Relaxed structures from a DFT study of the etch step (*O)3HfF + H2O(g) → (*O)2HfF(OH)···*OH (H2O adding across the Hf-O back bond; Hf in place of the reacting Si atom) on α-cristobalite SiO2(101) with 4.9 single silanols per nm²

They can include metastable forms, forms that only their symmetry keeps from distorting, and reference structures, such as a clean host or a free molecule. Many lattices were held, and may come from another functional. Learned potentials proposed many of the starting structures, and made any amorphous part.

A slab (1 F, 15 H, 1 Hf, 63 O and 31 Si atoms), relaxed in r2SCAN+rVV10 with the first 40 atoms held:
111
Lattice="12.8567 0 0 -2.0524 12.6918 0 0 0 25" pbc="T T F"
H 7.08 2.814 6
H 3.353 5.987 6
H -0.375 9.16 6
H 8.755 12.333 6
H 1.73 0.184 6.474
H 10.859 3.357 6.474
H 7.132 6.53 6.474
H 3.405 9.703 6.474
O 5.86 1.102 7.332
O 2.133 4.275 7.332
O 11.262 7.448 7.332
O 7.535 10.621 7.332
Si 6.589 2.542 7.355
Si 2.862 5.715 7.355
Si -0.866 8.888 7.355
Si 8.264 12.061 7.355
Si 2.254 0.295 7.843
O 9.267 0.518 7.774
Si 11.383 3.467 7.843
O 5.539 3.691 7.774
Si 7.656 6.64 7.843
O 1.812 6.864 7.774
Si 3.929 9.813 7.843
O 10.941 10.037 7.774
O 0 2.816 7.898
O 9.129 5.989 7.898
O 5.402 9.162 7.898
O 1.675 12.335 7.898
Si 5.232 0.017 8.345
O 2.383 1.84 8.29
Si 1.505 3.19 8.345
O 11.512 5.013 8.29
Si 10.634 6.363 8.345
O 7.785 8.186 8.29
Si 6.907 9.536 8.345
O 4.058 11.358 8.29
O 7.806 2.577 8.414
O 4.078 5.75 8.414
O 0.351 8.923 8.414
O 9.481 12.096 8.414
Si 1.65 8.065 8.85
Si 10.778 11.238 8.85
Si 9.108 1.72 8.856
O 10.409 2.676 8.863
Si 5.379 4.892 8.854
O 6.681 5.847 8.864
O 2.954 9.021 8.869
O -0.773 12.189 8.866
O 5.231 0.616 9.848
O 1.548 3.876 9.804
O 10.677 7.024 9.814
O 6.899 10.15 9.84
O 5.2 4.301 10.348
O 1.439 7.486 10.342
O 10.549 10.667 10.343
O 8.943 1.16 10.366
Si 4.428 0.441 11.236
O 0.181 2.174 11.214
Si 0.887 3.629 11.247
O 9.118 5.442 11.2
Si 9.979 6.811 11.245
O 5.589 8.331 11.231
O 1.606 11.701 11.237
Si 6.237 9.816 11.275
O 3.383 1.666 11.422
O -0.176 4.8 11.57
O 9.008 8.055 11.569
O 5.122 10.905 11.687
Si 9.509 1.46 11.863
Si 5.683 4.439 11.889
Si 1.924 7.682 11.874
Si 11.042 10.867 11.871
O 10.965 0.805 12.076
O 9.656 3.049 12.129
O 7.179 3.862 12.105
O 3.395 7.064 12.082
O -0.382 10.15 12.079
O -1.595 12.428 12.23
Si 12.514 1.136 12.348
Si 8.706 4.341 12.321
O 2.023 9.253 12.262
Si 1.145 10.604 12.335
O 2.041 3.705 12.387
O 5.739 5.977 12.36
O 11.126 6.774 12.388
Si 4.947 7.381 12.388
O 7.39 9.945 12.415
O 5.443 0.526 12.491
Si 3.295 2.717 12.663
Si -0.406 5.91 12.73
O 4.653 3.58 12.797
O 0.868 6.905 12.827
Si 8.739 9.119 12.76
O 8.502 0.78 12.92
O 9.969 10.167 12.858
Hf 4.964 12.25 13.068
O -0.112 1.809 13.814
O 8.919 4.996 13.8
O 5.067 8.101 13.834
O 1.379 11.337 13.779
O 2.908 1.923 14.037
H 0.807 1.782 14.128
H 9.824 4.944 14.144
O -0.754 5.175 14.142
H 3.328 1.064 14.178
H 5.947 8.217 14.212
O 8.444 8.356 14.163
H -0.366 4.306 14.299
H 8.762 7.451 14.265
H 1.428 10.777 14.559
F 4.757 11.575 14.838

A slab (1 F, 17 H, 1 Hf, 64 O and 31 Si atoms), relaxed in r2SCAN+rVV10 with the first 40 atoms held:
114
Lattice="12.8567 0 0 -2.0524 12.6918 0 0 0 25" pbc="T T F"
H 7.08 2.814 6
H 3.353 5.987 6
H -0.375 9.16 6
H 8.755 12.333 6
H 1.73 0.184 6.474
H 10.859 3.357 6.474
H 7.132 6.53 6.474
H 3.405 9.703 6.474
O 5.86 1.102 7.332
O 2.133 4.275 7.332
O 11.262 7.448 7.332
O 7.535 10.621 7.332
Si 6.589 2.542 7.355
Si 2.862 5.715 7.355
Si -0.866 8.888 7.355
Si 8.264 12.061 7.355
Si 2.254 0.295 7.843
O 9.267 0.518 7.774
Si 11.383 3.467 7.843
O 5.539 3.691 7.774
Si 7.656 6.64 7.843
O 1.812 6.864 7.774
Si 3.929 9.813 7.843
O 10.941 10.037 7.774
O 0 2.816 7.898
O 9.129 5.989 7.898
O 5.402 9.162 7.898
O 1.675 12.335 7.898
Si 5.232 0.017 8.345
O 2.383 1.84 8.29
Si 1.505 3.19 8.345
O 11.512 5.013 8.29
Si 10.634 6.363 8.345
O 7.785 8.186 8.29
Si 6.907 9.536 8.345
O 4.058 11.358 8.29
O 7.806 2.577 8.414
O 4.078 5.75 8.414
O 0.351 8.923 8.414
O 9.481 12.096 8.414
Si 10.778 11.24 8.848
Si 9.105 1.717 8.864
O 10.407 2.676 8.863
Si 5.378 4.89 8.852
O 6.679 5.848 8.865
Si 1.653 8.067 8.855
O 2.957 9.02 8.866
O -0.774 12.191 8.866
O 5.232 0.654 9.822
O 1.535 3.866 9.808
O 10.694 7.007 9.82
O 6.881 10.152 9.845
O 5.192 4.293 10.344
O 10.544 10.671 10.341
O 8.935 1.16 10.376
O 1.471 7.516 10.365
Si 4.441 0.442 11.211
O 0.107 2.201 11.222
Si 0.864 3.631 11.249
O 9.109 5.429 11.201
Si 9.984 6.786 11.241
O 5.56 8.354 11.249
O 1.646 11.687 11.181
Si 6.218 9.836 11.28
O 3.364 1.642 11.413
O 9.01 8.038 11.531
O -0.167 4.834 11.57
O 5.141 10.928 11.76
Si 9.455 1.454 11.894
Si 5.657 4.42 11.889
Si 1.919 7.74 11.908
Si 11.049 10.891 11.862
O 10.912 0.795 12.127
O 9.633 3.045 12.14
O 7.157 3.864 12.119
O -0.368 10.205 12.071
O 3.386 7.124 12.18
O -1.635 12.454 12.225
Si 8.687 4.335 12.328
O 5.711 5.966 12.348
O 2.03 9.307 12.297
Si 1.152 10.666 12.349
O 5.478 0.536 12.429
Si 12.462 1.154 12.361
O 2.02 3.68 12.387
O 11.106 6.771 12.406
Si 4.955 7.384 12.408
O 7.418 9.92 12.402
Si 3.271 2.683 12.658
Si -0.403 5.931 12.74
Si 8.781 9.094 12.721
O 4.623 3.565 12.793
O 0.847 6.953 12.835
O 9.992 10.148 12.844
O 8.431 0.814 12.955
Hf 4.922 12.236 13.189
O -0.137 1.826 13.823
O 8.906 4.996 13.805
O 1.258 11.408 13.79
O 5.245 8.071 13.865
H 6.805 10.441 13.949
O 2.886 1.884 14.027
H 3.178 0.963 14.098
H 0.788 1.797 14.12
H 9.813 4.931 14.141
O 8.438 8.351 14.13
O -0.735 5.187 14.15
H 6.126 7.87 14.211
H 2.121 11.429 14.245
H -0.343 4.317 14.297
H 8.891 7.524 14.334
O 6.189 10.946 14.525
F 3.771 11.769 14.734
H 5.648 10.295 14.992

A slab (1 F, 17 H, 1 Hf, 64 O and 31 Si atoms), relaxed in r2SCAN+rVV10 with the first 40 atoms held:
114
Lattice="12.8567 0 0 -2.0524 12.6918 0 0 0 25" pbc="T T F"
H 7.08 2.814 6
H 3.353 5.987 6
H -0.375 9.16 6
H 8.755 12.333 6
H 1.73 0.184 6.474
H 10.859 3.357 6.474
H 7.132 6.53 6.474
H 3.405 9.703 6.474
O 5.86 1.102 7.332
O 2.133 4.275 7.332
O 11.262 7.448 7.332
O 7.535 10.621 7.332
Si 6.589 2.542 7.355
Si 2.862 5.715 7.355
Si -0.866 8.888 7.355
Si 8.264 12.061 7.355
Si 2.254 0.295 7.843
O 9.267 0.518 7.774
Si 11.383 3.467 7.843
O 5.539 3.691 7.774
Si 7.656 6.64 7.843
O 1.812 6.864 7.774
Si 3.929 9.813 7.843
O 10.941 10.037 7.774
O 0 2.816 7.898
O 9.129 5.989 7.898
O 5.402 9.162 7.898
O 1.675 12.335 7.898
Si 5.232 0.017 8.345
O 2.383 1.84 8.29
Si 1.505 3.19 8.345
O 11.512 5.013 8.29
Si 10.634 6.363 8.345
O 7.785 8.186 8.29
Si 6.907 9.536 8.345
O 4.058 11.358 8.29
O 7.806 2.577 8.414
O 4.078 5.75 8.414
O 0.351 8.923 8.414
O 9.481 12.096 8.414
Si 9.107 1.722 8.84
Si 10.773 11.237 8.847
O 10.409 2.675 8.868
Si 5.378 4.891 8.856
O 6.683 5.843 8.864
Si 1.651 8.066 8.856
O 2.955 9.02 8.866
O -0.774 12.186 8.867
O 5.264 0.622 9.846
O 1.548 3.866 9.808
O 10.69 7.017 9.816
O 6.902 10.159 9.837
O 8.938 1.142 10.348
O 5.203 4.291 10.348
O 10.487 10.672 10.331
O 1.463 7.5 10.358
O 0.179 2.164 11.224
O 9.143 5.428 11.205
O 5.645 8.323 11.238
O 1.696 11.659 11.211
Si 4.496 0.409 11.252
Si 0.905 3.612 11.257
Si 10.006 6.797 11.252
Si 6.28 9.817 11.29
O 3.42 1.613 11.441
O -0.152 4.783 11.596
O 9.033 8.032 11.585
Si 9.542 1.462 11.802
Si 11.048 10.847 11.836
O 5.18 10.89 11.758
Si 5.684 4.419 11.891
Si 1.949 7.706 11.894
O -0.369 10.137 11.918
O 10.969 0.79 12.092
O 9.663 3.033 12.116
O 7.189 3.85 12.101
O 3.429 7.107 12.108
O -1.589 12.405 12.21
Si 8.712 4.332 12.318
O 2.022 9.268 12.301
Si 1.121 10.609 12.313
Si 12.532 1.112 12.352
O 2.067 3.665 12.385
O 5.744 5.956 12.361
O 11.152 6.759 12.394
Si 4.991 7.383 12.397
O 7.455 9.945 12.405
O 5.5 0.504 12.518
Si 3.317 2.668 12.673
Si -0.373 5.908 12.743
O 4.666 3.55 12.804
O 0.904 6.893 12.833
Si 8.781 9.107 12.769
O 8.488 0.764 12.865
O 10.03 10.131 12.868
Hf 4.783 12.004 13.3
H 8.782 0.709 13.808
O -0.105 1.762 13.826
O 8.942 4.947 13.809
O 5.18 8.088 13.845
O 1.1 11.333 13.772
O 2.918 1.871 14.042
H 3.177 0.939 14.091
H 0.816 1.753 14.138
H 9.86 4.936 14.121
O -0.736 5.189 14.161
H 6.081 8.134 14.191
O 8.455 8.355 14.174
H 8.846 7.489 14.33
H 1.892 11.122 14.298
H -0.295 4.356 14.362
F 3.608 10.907 14.385
O 5.875 12.405 14.939
H 5.753 12.051 15.821

A slab (1 F, 17 H, 1 Hf, 64 O and 31 Si atoms), relaxed in r2SCAN+rVV10 with the first 40 atoms held:
114
Lattice="12.8567 0 0 -2.0524 12.6918 0 0 0 25" pbc="T T F"
H 7.08 2.814 6
H 3.353 5.987 6
H -0.375 9.16 6
H 8.755 12.333 6
H 1.73 0.184 6.474
H 10.859 3.357 6.474
H 7.132 6.53 6.474
H 3.405 9.703 6.474
O 5.86 1.102 7.332
O 2.133 4.275 7.332
O 11.262 7.448 7.332
O 7.535 10.621 7.332
Si 6.589 2.542 7.355
Si 2.862 5.715 7.355
Si -0.866 8.888 7.355
Si 8.264 12.061 7.355
Si 2.254 0.295 7.843
O 9.267 0.518 7.774
Si 11.383 3.467 7.843
O 5.539 3.691 7.774
Si 7.656 6.64 7.843
O 1.812 6.864 7.774
Si 3.929 9.813 7.843
O 10.941 10.037 7.774
O 0 2.816 7.898
O 9.129 5.989 7.898
O 5.402 9.162 7.898
O 1.675 12.335 7.898
Si 5.232 0.017 8.345
O 2.383 1.84 8.29
Si 1.505 3.19 8.345
O 11.512 5.013 8.29
Si 10.634 6.363 8.345
O 7.785 8.186 8.29
Si 6.907 9.536 8.345
O 4.058 11.358 8.29
O 7.806 2.577 8.414
O 4.078 5.75 8.414
O 0.351 8.923 8.414
O 9.481 12.096 8.414
Si 5.381 4.892 8.843
Si 9.105 1.716 8.859
O 10.409 2.674 8.862
O 6.679 5.851 8.866
Si 1.654 8.067 8.852
O 2.955 9.023 8.868
Si 10.776 11.239 8.851
O -0.774 12.189 8.867
O 5.228 0.638 9.833
O 1.553 3.843 9.823
O 10.694 7.02 9.814
O 6.866 10.184 9.828
O 5.205 4.277 10.327
O 10.532 10.675 10.346
O 8.925 1.152 10.362
O 1.486 7.483 10.353
Si 4.439 0.43 11.221
O 0.172 2.129 11.228
O 9.176 5.385 11.184
Si 10.002 6.775 11.242
O 5.539 8.419 11.225
O 1.609 11.694 11.198
Si 0.894 3.577 11.266
Si 6.205 9.915 11.283
O 3.385 1.656 11.427
O -0.151 4.763 11.596
O 9 7.993 11.562
O 5.145 10.996 11.782
Si 9.486 1.404 11.867
Si 5.716 4.437 11.851
Si 1.943 7.698 11.892
Si 11.046 10.829 11.872
O 10.948 0.737 12.038
O -0.365 10.134 12.03
O 9.668 2.993 12.149
O 7.201 3.855 12.086
O 3.42 7.098 12.174
Si 12.481 1.087 12.347
Si 8.739 4.3 12.312
O 5.787 5.996 12.261
Si 4.992 7.39 12.34
O 2.04 9.267 12.272
Si 1.151 10.613 12.324
O -1.606 12.385 12.286
O 2.03 3.619 12.43
O 11.149 6.754 12.385
O 7.414 9.939 12.377
O 5.443 0.527 12.466
Si 3.346 2.704 12.667
Si -0.382 5.894 12.736
Si 8.727 9.083 12.725
O 4.672 3.622 12.78
O 0.889 6.894 12.824
O 8.498 0.741 12.938
O 9.995 10.083 12.854
Hf 4.9 12.317 13.28
O -0.195 1.779 13.817
O 8.938 4.979 13.784
O 5.312 8.023 13.836
O 1.374 11.239 13.809
H 1.105 12.155 13.948
O 3.117 1.901 14.079
H 9.837 4.923 14.14
H 6.255 7.971 14.08
O 8.349 8.302 14.114
H 0.672 1.675 14.229
O -0.724 5.172 14.157
H 4.967 9.53 14.241
H -0.369 4.285 14.291
H 8.772 7.447 14.265
O 4.883 10.497 14.484
H 3.913 1.756 14.604
F 6.467 0.195 15.093
H 4.538 10.609 15.377

A slab (1 F, 17 H, 1 Hf, 64 O and 31 Si atoms), relaxed in r2SCAN+rVV10 with the first 40 atoms held:
114
Lattice="12.8567 0 0 -2.0524 12.6918 0 0 0 25" pbc="T T F"
H 7.08 2.814 6
H 3.353 5.987 6
H -0.375 9.16 6
H 8.755 12.333 6
H 1.73 0.184 6.474
H 10.859 3.357 6.474
H 7.132 6.53 6.474
H 3.405 9.703 6.474
O 5.86 1.102 7.332
O 2.133 4.275 7.332
O 11.262 7.448 7.332
O 7.535 10.621 7.332
Si 6.589 2.542 7.355
Si 2.862 5.715 7.355
Si -0.866 8.888 7.355
Si 8.264 12.061 7.355
Si 2.254 0.295 7.843
O 9.267 0.518 7.774
Si 11.383 3.467 7.843
O 5.539 3.691 7.774
Si 7.656 6.64 7.843
O 1.812 6.864 7.774
Si 3.929 9.813 7.843
O 10.941 10.037 7.774
O 0 2.816 7.898
O 9.129 5.989 7.898
O 5.402 9.162 7.898
O 1.675 12.335 7.898
Si 5.232 0.017 8.345
O 2.383 1.84 8.29
Si 1.505 3.19 8.345
O 11.512 5.013 8.29
Si 10.634 6.363 8.345
O 7.785 8.186 8.29
Si 6.907 9.536 8.345
O 4.058 11.358 8.29
O 7.806 2.577 8.414
O 4.078 5.75 8.414
O 0.351 8.923 8.414
O 9.481 12.096 8.414
Si 10.778 11.24 8.849
Si 9.105 1.717 8.865
O 10.408 2.674 8.863
Si 5.378 4.89 8.852
O 6.679 5.848 8.865
Si 1.653 8.067 8.855
O 2.958 9.019 8.866
O -0.774 12.19 8.866
O 5.233 0.654 9.823
O 1.535 3.865 9.809
O 10.701 7.01 9.817
O 6.882 10.152 9.845
O 5.189 4.295 10.343
O 10.542 10.671 10.342
O 8.932 1.167 10.38
O 1.468 7.515 10.364
Si 4.443 0.44 11.212
O 0.115 2.194 11.226
O 9.119 5.419 11.186
Si 9.989 6.779 11.234
O 5.56 8.354 11.247
O 1.646 11.686 11.179
Si 0.867 3.628 11.251
Si 6.222 9.833 11.281
O 3.369 1.642 11.415
O 9.007 8.026 11.523
O -0.166 4.828 11.572
O 5.148 10.927 11.764
Si 9.455 1.456 11.898
Si 5.657 4.423 11.888
Si 1.918 7.738 11.906
Si 11.047 10.884 11.865
O 10.912 0.797 12.122
O 7.159 3.867 12.11
O -0.367 10.203 12.067
O 9.632 3.045 12.159
O 3.386 7.122 12.173
O -1.641 12.446 12.235
Si 8.687 4.34 12.322
O 5.714 5.968 12.35
O 2.031 9.305 12.295
Si 1.152 10.665 12.346
O 5.482 0.53 12.429
Si 12.462 1.15 12.364
O 2.023 3.681 12.387
O 11.109 6.767 12.401
Si 4.954 7.385 12.406
O 7.424 9.91 12.403
Si 3.274 2.683 12.66
Si -0.401 5.927 12.74
Si 8.783 9.076 12.72
O 4.624 3.569 12.794
O 0.848 6.95 12.835
O 9.993 10.133 12.845
O 8.434 0.81 12.959
Hf 4.925 12.233 13.193
O -0.145 1.824 13.826
O 8.898 5.031 13.79
O 1.258 11.407 13.787
O 5.239 8.074 13.863
H 6.816 10.443 13.938
O 2.889 1.884 14.029
H 3.18 0.962 14.098
H 0.777 1.791 14.133
H 9.794 4.95 14.147
O 8.453 8.316 14.123
O -0.734 5.184 14.15
H 6.115 7.867 14.216
H 2.118 11.418 14.249
H -0.356 4.308 14.293
H 8.824 7.434 14.257
O 6.202 10.943 14.52
F 3.777 11.76 14.738
H 5.665 10.288 14.987

A slab (1 F, 17 H, 1 Hf, 64 O and 31 Si atoms), relaxed in r2SCAN+rVV10 with the first 40 atoms held:
114
Lattice="12.8567 0 0 -2.0524 12.6918 0 0 0 25" pbc="T T F"
H 7.08 2.814 6
H 3.353 5.987 6
H -0.375 9.16 6
H 8.755 12.333 6
H 1.73 0.184 6.474
H 10.859 3.357 6.474
H 7.132 6.53 6.474
H 3.405 9.703 6.474
O 5.86 1.102 7.332
O 2.133 4.275 7.332
O 11.262 7.448 7.332
O 7.535 10.621 7.332
Si 6.589 2.542 7.355
Si 2.862 5.715 7.355
Si -0.866 8.888 7.355
Si 8.264 12.061 7.355
Si 2.254 0.295 7.843
O 9.267 0.518 7.774
Si 11.383 3.467 7.843
O 5.539 3.691 7.774
Si 7.656 6.64 7.843
O 1.812 6.864 7.774
Si 3.929 9.813 7.843
O 10.941 10.037 7.774
O 0 2.816 7.898
O 9.129 5.989 7.898
O 5.402 9.162 7.898
O 1.675 12.335 7.898
Si 5.232 0.017 8.345
O 2.383 1.84 8.29
Si 1.505 3.19 8.345
O 11.512 5.013 8.29
Si 10.634 6.363 8.345
O 7.785 8.186 8.29
Si 6.907 9.536 8.345
O 4.058 11.358 8.29
O 7.806 2.577 8.414
O 4.078 5.75 8.414
O 0.351 8.923 8.414
O 9.481 12.096 8.414
Si 1.654 8.069 8.849
Si 10.77 11.238 8.849
Si 9.11 1.72 8.852
O 10.408 2.681 8.859
Si 5.379 4.89 8.851
O 6.678 5.848 8.866
O 2.956 9.023 8.869
O -0.773 12.181 8.867
O 1.538 3.864 9.808
O 10.686 7.021 9.815
O 6.915 10.145 9.839
O 5.241 0.593 9.864
O 8.955 1.154 10.349
O 5.186 4.286 10.337
O 10.475 10.672 10.332
O 1.485 7.505 10.359
O 0.163 2.159 11.228
O 9.121 5.423 11.181
Si 9.978 6.793 11.239
O 1.568 11.691 11.198
Si 4.438 0.41 11.256
Si 0.879 3.61 11.253
O 5.552 8.393 11.259
Si 6.245 9.871 11.28
O 3.407 1.654 11.429
O -0.17 4.795 11.576
O 8.996 8.03 11.556
O 5.192 10.998 11.688
Si 9.472 1.445 11.863
Si 5.673 4.426 11.875
Si 1.912 7.712 11.903
Si 10.981 10.85 11.855
O -0.439 10.12 11.971
O 10.932 0.793 12.103
O 9.645 3.037 12.128
O 7.169 3.865 12.091
O 3.397 7.175 12.225
O -1.637 12.402 12.238
Si 8.701 4.329 12.308
O 5.724 5.979 12.309
O 1.979 9.302 12.293
Si 1.037 10.641 12.307
Si 12.481 1.121 12.362
O 2.042 3.691 12.381
O 11.116 6.758 12.391
Si 4.985 7.398 12.406
O 7.395 9.929 12.427
O 5.384 0.432 12.567
Si 3.296 2.702 12.667
Si -0.411 5.903 12.735
O 4.644 3.588 12.799
O 0.851 6.921 12.827
Si 8.725 9.08 12.757
O 8.417 0.793 12.865
O 9.961 10.117 12.872
Hf 4.938 12.216 13.216
H 3.309 9.852 13.292
O -0.125 1.796 13.823
O 8.903 5.01 13.78
O 1.099 11.339 13.779
O 5.262 8.047 13.886
O 2.901 1.915 14.04
O 3.765 10.367 13.993
H 3.259 1.023 14.147
H 0.795 1.766 14.134
O 8.386 8.277 14.135
H 9.789 4.917 14.158
O -0.735 5.172 14.151
H 8.755 7.39 14.242
H 6.193 8.061 14.165
H -0.368 4.291 14.296
H 4.349 9.707 14.414
H 1.784 11.024 14.381
F 5.289 12.1 15.108

A slab (1 F, 17 H, 1 Hf, 64 O and 31 Si atoms), relaxed in r2SCAN+rVV10 with the first 40 atoms held:
114
Lattice="12.8567 0 0 -2.0524 12.6918 0 0 0 25" pbc="T T F"
H 7.08 2.814 6
H 3.353 5.987 6
H -0.375 9.16 6
H 8.755 12.333 6
H 1.73 0.184 6.474
H 10.859 3.357 6.474
H 7.132 6.53 6.474
H 3.405 9.703 6.474
O 5.86 1.102 7.332
O 2.133 4.275 7.332
O 11.262 7.448 7.332
O 7.535 10.621 7.332
Si 6.589 2.542 7.355
Si 2.862 5.715 7.355
Si -0.866 8.888 7.355
Si 8.264 12.061 7.355
Si 2.254 0.295 7.843
O 9.267 0.518 7.774
Si 11.383 3.467 7.843
O 5.539 3.691 7.774
Si 7.656 6.64 7.843
O 1.812 6.864 7.774
Si 3.929 9.813 7.843
O 10.941 10.037 7.774
O 0 2.816 7.898
O 9.129 5.989 7.898
O 5.402 9.162 7.898
O 1.675 12.335 7.898
Si 5.232 0.017 8.345
O 2.383 1.84 8.29
Si 1.505 3.19 8.345
O 11.512 5.013 8.29
Si 10.634 6.363 8.345
O 7.785 8.186 8.29
Si 6.907 9.536 8.345
O 4.058 11.358 8.29
O 7.806 2.577 8.414
O 4.078 5.75 8.414
O 0.351 8.923 8.414
O 9.481 12.096 8.414
Si 1.648 8.064 8.847
Si 9.109 1.721 8.852
O 10.409 2.678 8.864
Si 5.379 4.892 8.854
O 6.68 5.849 8.864
O 2.955 9.017 8.869
Si 10.779 11.238 8.853
O -0.773 12.192 8.865
O 5.234 0.619 9.846
O 1.548 3.877 9.804
O 10.676 7.022 9.815
O 6.887 10.145 9.845
O 1.428 7.461 10.329
O 8.946 1.157 10.361
O 5.204 4.312 10.354
O 10.561 10.674 10.351
Si 4.425 0.438 11.233
O 0.178 2.178 11.213
Si 0.887 3.631 11.248
O 9.097 5.461 11.206
Si 9.975 6.82 11.245
O 1.609 11.702 11.231
O 5.583 8.343 11.263
Si 6.241 9.825 11.289
O 3.384 1.667 11.418
O -0.177 4.801 11.572
O 9.015 8.073 11.562
O 5.133 10.916 11.721
Si 9.516 1.475 11.851
Si 5.68 4.439 11.899
Si 1.91 7.675 11.857
Si 11.063 10.875 11.88
O 10.965 0.813 12.08
O 9.662 3.065 12.101
O 7.177 3.868 12.119
O 3.379 7.042 12.071
O -0.36 10.17 12.093
O 2.043 9.244 12.211
O -1.592 12.439 12.241
Si 8.706 4.349 12.322
Si 12.515 1.144 12.352
O 2.041 3.702 12.388
O 5.732 5.978 12.381
O 11.117 6.771 12.392
Si 4.922 7.37 12.384
O 7.398 9.953 12.422
Si 1.175 10.606 12.356
O 5.451 0.542 12.482
Si 3.292 2.709 12.665
Si -0.412 5.91 12.733
O 4.648 3.579 12.801
O 0.859 6.908 12.823
Si 8.752 9.131 12.76
O 8.498 0.814 12.91
O 9.983 10.174 12.861
Hf 4.971 12.287 13.074
O -0.118 1.827 13.815
O 8.935 4.982 13.807
O 1.461 11.26 13.807
O 5.004 8.089 13.85
O 2.905 1.909 14.034
H 0.797 1.787 14.14
H 9.845 4.937 14.136
O -0.761 5.172 14.142
H 3.301 1.037 14.173
H 5.885 8.189 14.235
O 8.441 8.36 14.157
H -0.372 4.302 14.296
H 8.82 7.484 14.29
H 1.928 10.652 14.446
H 3.454 9.024 14.843
F 4.856 11.663 14.893
O 2.962 9.691 15.347
H 3.647 10.327 15.595

A slab (1 F, 17 H, 1 Hf, 64 O and 31 Si atoms), relaxed in r2SCAN+rVV10 with the first 40 atoms held:
114
Lattice="12.8567 0 0 -2.0524 12.6918 0 0 0 25" pbc="T T F"
H 7.08 2.814 6
H 3.353 5.987 6
H -0.375 9.16 6
H 8.755 12.333 6
H 1.73 0.184 6.474
H 10.859 3.357 6.474
H 7.132 6.53 6.474
H 3.405 9.703 6.474
O 5.86 1.102 7.332
O 2.133 4.275 7.332
O 11.262 7.448 7.332
O 7.535 10.621 7.332
Si 6.589 2.542 7.355
Si 2.862 5.715 7.355
Si -0.866 8.888 7.355
Si 8.264 12.061 7.355
Si 2.254 0.295 7.843
O 9.267 0.518 7.774
Si 11.383 3.467 7.843
O 5.539 3.691 7.774
Si 7.656 6.64 7.843
O 1.812 6.864 7.774
Si 3.929 9.813 7.843
O 10.941 10.037 7.774
O 0 2.816 7.898
O 9.129 5.989 7.898
O 5.402 9.162 7.898
O 1.675 12.335 7.898
Si 5.232 0.017 8.345
O 2.383 1.84 8.29
Si 1.505 3.19 8.345
O 11.512 5.013 8.29
Si 10.634 6.363 8.345
O 7.785 8.186 8.29
Si 6.907 9.536 8.345
O 4.058 11.358 8.29
O 7.806 2.577 8.414
O 4.078 5.75 8.414
O 0.351 8.923 8.414
O 9.481 12.096 8.414
Si 5.378 4.893 8.849
Si 9.104 1.715 8.86
O 10.408 2.669 8.865
O 6.677 5.854 8.864
Si 1.65 8.064 8.856
O 2.953 9.026 8.865
Si 10.778 11.239 8.85
O -0.772 12.189 8.863
O 1.569 3.863 9.811
O 10.642 7.032 9.814
O 6.909 10.179 9.828
O 5.279 0.592 9.854
O 5.197 4.287 10.332
O 10.543 10.68 10.345
O 8.901 1.108 10.351
O 1.467 7.492 10.353
H 5.152 11.764 10.823
Si 4.468 0.408 11.246
O 0.189 2.162 11.197
O 1.618 11.688 11.195
Si 0.915 3.606 11.26
O 9.167 5.432 11.255
Si 9.994 6.821 11.278
O 5.464 8.527 11.304
Si 6.297 9.902 11.289
O 3.459 1.662 11.454
O -0.124 4.79 11.598
O 9.012 8.054 11.636
O 5.282 11.193 11.596
Si 9.507 1.399 11.845
Si 5.721 4.483 11.853
Si 1.957 7.694 11.888
Si 11.077 10.864 11.862
O 10.979 0.743 11.959
O -0.35 10.14 12.021
O 9.658 2.993 12.068
O 7.194 3.86 12.057
O 3.426 7.066 12.105
O 5.8 6.046 12.235
O -1.55 12.428 12.236
Si 12.503 1.109 12.303
Si 8.73 4.294 12.328
O 2.066 9.268 12.26
Si 1.167 10.606 12.329
O 2.056 3.62 12.416
O 11.183 6.791 12.371
Si 4.975 7.421 12.412
O 7.426 9.973 12.42
O 5.51 0.425 12.459
Si 3.379 2.728 12.681
Si -0.367 5.918 12.743
O 4.686 3.666 12.798
O 0.908 6.91 12.838
Si 8.777 9.15 12.817
O 10.016 10.184 12.865
O 8.57 0.717 12.95
Hf 4.928 12.452 13.534
O -0.215 1.793 13.779
O 8.871 4.842 13.841
O 1.379 11.242 13.809
O 5.303 7.98 13.886
H 5.166 8.947 14.042
H 1.075 12.146 13.957
O 3.155 1.913 14.084
H 0.624 1.662 14.236
H 9.754 5.043 14.176
O -0.714 5.192 14.156
H -0.398 4.29 14.28
O 8.614 8.489 14.275
O 4.952 10.607 14.312
H 7.783 8.033 14.455
H 3.91 1.883 14.682
F 6.467 0.648 15.149
H 4.582 10.52 15.198
